Relaxed surfaces of Sm7Rh3 (P63mc)

Miller indices refer to the conventional cell with roughly a = 10.1 Å, c = 6.3 Å. A slab's termination, or an adsorbate's site, needn't be the most stable one. Unless it was free, the lattice is the bulk crystal's, which may come from another functional.

A (10-10) slab with O added as an adsorbate (1 O, 6 Rh and 14 Sm atoms), relaxed in RPBE with the first 10 atoms held:
21
Lattice="6.4078 0 0 0 10.1137 0 0 0 22.7773" pbc="T T F"
Sm 3.883 5.057 6.489
Sm 1.252 2.03 6.936
Sm 1.252 8.083 6.936
Rh 5.018 2.837 7.692
Rh 5.018 7.277 7.692
Sm 4.433 0 7.824
Rh 1.642 0 8.802
Sm 0.022 5.057 8.836
Sm 3.255 3.204 9.861
Sm 3.255 6.91 9.861
Sm 0.025 1.878 10.414
Sm 0.025 8.236 10.414
Rh 5.061 5.058 11.316
Sm 3.242 0 11.416
Rh 1.851 2.171 12.476
Rh 1.85 7.943 12.476
Sm 1.283 5.057 12.808
Sm 4.307 3.263 13.492
Sm 4.307 6.852 13.492
Sm 0.694 0.001 13.771
O 3.204 5.057 14.147

A (10-10) slab with O added as an adsorbate (1 O, 6 Rh and 14 Sm atoms), relaxed in RPBE with the first 10 atoms held:
21
Lattice="6.4078 0 0 0 10.1137 0 0 0 22.7773" pbc="T T F"
Sm 3.883 5.057 6.489
Sm 1.252 2.03 6.936
Sm 1.252 8.083 6.936
Rh 5.018 2.837 7.692
Rh 5.018 7.277 7.692
Sm 4.433 0 7.824
Rh 1.642 0 8.802
Sm 0.022 5.057 8.836
Sm 3.255 3.204 9.861
Sm 3.255 6.91 9.861
Sm 0.057 1.873 10.45
Sm 0.057 8.24 10.45
Rh 4.935 5.058 11.237
Sm 3.304 0 11.475
Rh 1.914 2.235 12.512
Rh 1.914 7.878 12.512
Sm 1.07 5.057 12.768
Sm 4.547 3.22 13.489
Sm 4.547 6.894 13.489
Sm 0.691 0 13.708
O 5.64 5.057 14.188

A (10-10) slab (6 Rh and 14 Sm atoms), relaxed in RPBE with the first 10 atoms held:
20
Lattice="6.4078 0 0 0 10.1137 0 0 0 22.7773" pbc="T T F"
Sm 3.883 5.057 6.489
Sm 1.252 2.03 6.936
Sm 1.252 8.083 6.936
Rh 5.018 2.837 7.692
Rh 5.018 7.277 7.692
Sm 4.433 0 7.824
Rh 1.642 0 8.802
Sm 0.022 5.057 8.836
Sm 3.255 3.204 9.861
Sm 3.255 6.91 9.861
Sm 0.051 1.852 10.421
Sm 0.051 8.262 10.421
Sm 3.227 0 11.441
Rh 4.845 5.057 11.48
Sm 1.233 5.057 12.453
Rh 1.822 2.219 12.587
Rh 1.822 7.895 12.587
Sm 4.458 3.03 13.346
Sm 4.458 7.084 13.346
Sm 0.677 0 13.788

A (10-10) slab with CO added as an adsorbate (1 C, 1 O, 6 Rh and 14 Sm atoms), relaxed in RPBE with the first 10 atoms held:
22
Lattice="6.4078 0 0 0 10.1137 0 0 0 22.7773" pbc="T T F"
Sm 3.883 5.057 6.489
Sm 1.252 2.03 6.936
Sm 1.252 8.083 6.936
Rh 5.018 2.837 7.692
Rh 5.018 7.277 7.692
Sm 4.433 0 7.824
Rh 1.642 0 8.802
Sm 0.022 5.057 8.836
Sm 3.255 3.204 9.861
Sm 3.255 6.91 9.861
Sm 0.077 1.902 10.367
Sm 0.036 8.281 10.409
Rh 4.949 5.038 11.362
Sm 3.357 0.005 11.658
Rh 1.843 7.756 12.4
Rh 1.836 2.316 12.472
Sm 1.128 5.04 12.472
Sm 4.448 2.992 13.408
Sm 4.464 7.281 13.486
C 4.663 9.526 13.747
O 4.761 0.786 13.806
Sm 0.602 10.01 13.848

A (10-10) slab with H added as an adsorbate (1 H, 6 Rh and 14 Sm atoms), relaxed in RPBE with the first 10 atoms held:
21
Lattice="6.4078 0 0 0 10.1137 0 0 0 22.7773" pbc="T T F"
Sm 3.883 5.057 6.489
Sm 1.252 2.03 6.936
Sm 1.252 8.083 6.936
Rh 5.018 2.837 7.692
Rh 5.018 7.277 7.692
Sm 4.433 0 7.824
Rh 1.642 0 8.802
Sm 0.022 5.057 8.836
Sm 3.255 3.204 9.861
Sm 3.255 6.91 9.861
Sm 0.045 1.859 10.423
Sm 0.045 8.254 10.423
Sm 3.247 0 11.449
Rh 4.969 5.057 11.4
Rh 1.847 2.194 12.528
Rh 1.847 7.92 12.528
Sm 1.242 5.057 12.638
Sm 4.344 3.228 13.423
Sm 4.344 6.886 13.423
Sm 0.651 0 13.764
H 3.161 5.057 14.254

A (10-10) slab with H added as an adsorbate (1 H, 6 Rh and 14 Sm atoms), relaxed in RPBE with the first 10 atoms held:
21
Lattice="6.4078 0 0 0 10.1137 0 0 0 22.7773" pbc="T T F"
Sm 3.883 5.057 6.489
Sm 1.252 2.03 6.936
Sm 1.252 8.083 6.936
Rh 5.018 2.837 7.692
Rh 5.018 7.277 7.692
Sm 4.433 0 7.824
Rh 1.642 0 8.802
Sm 0.022 5.057 8.836
Sm 3.255 3.204 9.861
Sm 3.255 6.91 9.861
Sm 0.028 8.28 10.417
Sm 0.071 1.882 10.461
Sm 3.191 0.05 11.428
Rh 4.844 5.056 11.467
Sm 1.229 5.041 12.444
Rh 1.867 7.876 12.5
Rh 1.58 2.275 12.828
Sm 4.434 3.011 13.317
Sm 4.402 7.057 13.361
Sm 0.626 10.008 13.815
H 0.368 2.388 14.088

A (10-10) slab with CH3 added as an adsorbate (1 C, 3 H, 6 Rh and 14 Sm atoms), relaxed in RPBE with the first 10 atoms held:
24
Lattice="6.4078 0 0 0 10.1137 0 0 0 22.7773" pbc="T T F"
Sm 3.883 5.057 6.489
Sm 1.252 2.03 6.936
Sm 1.252 8.083 6.936
Rh 5.018 2.837 7.692
Rh 5.018 7.277 7.692
Sm 4.433 0 7.824
Rh 1.642 0 8.802
Sm 0.022 5.057 8.836
Sm 3.255 3.204 9.861
Sm 3.255 6.91 9.861
Sm 0.06 1.85 10.425
Sm 0.059 8.264 10.422
Rh 4.885 5.054 11.425
Sm 3.24 0.002 11.497
Sm 1.223 5.056 12.36
Rh 1.834 2.217 12.578
Rh 1.84 7.895 12.57
Sm 4.394 3.234 13.482
Sm 4.396 6.873 13.484
Sm 0.622 10.11 13.757
C 3.973 5.071 15.37
H 3.335 5.9 15.747
H 3.483 4.186 15.83
H 4.95 5.175 15.894
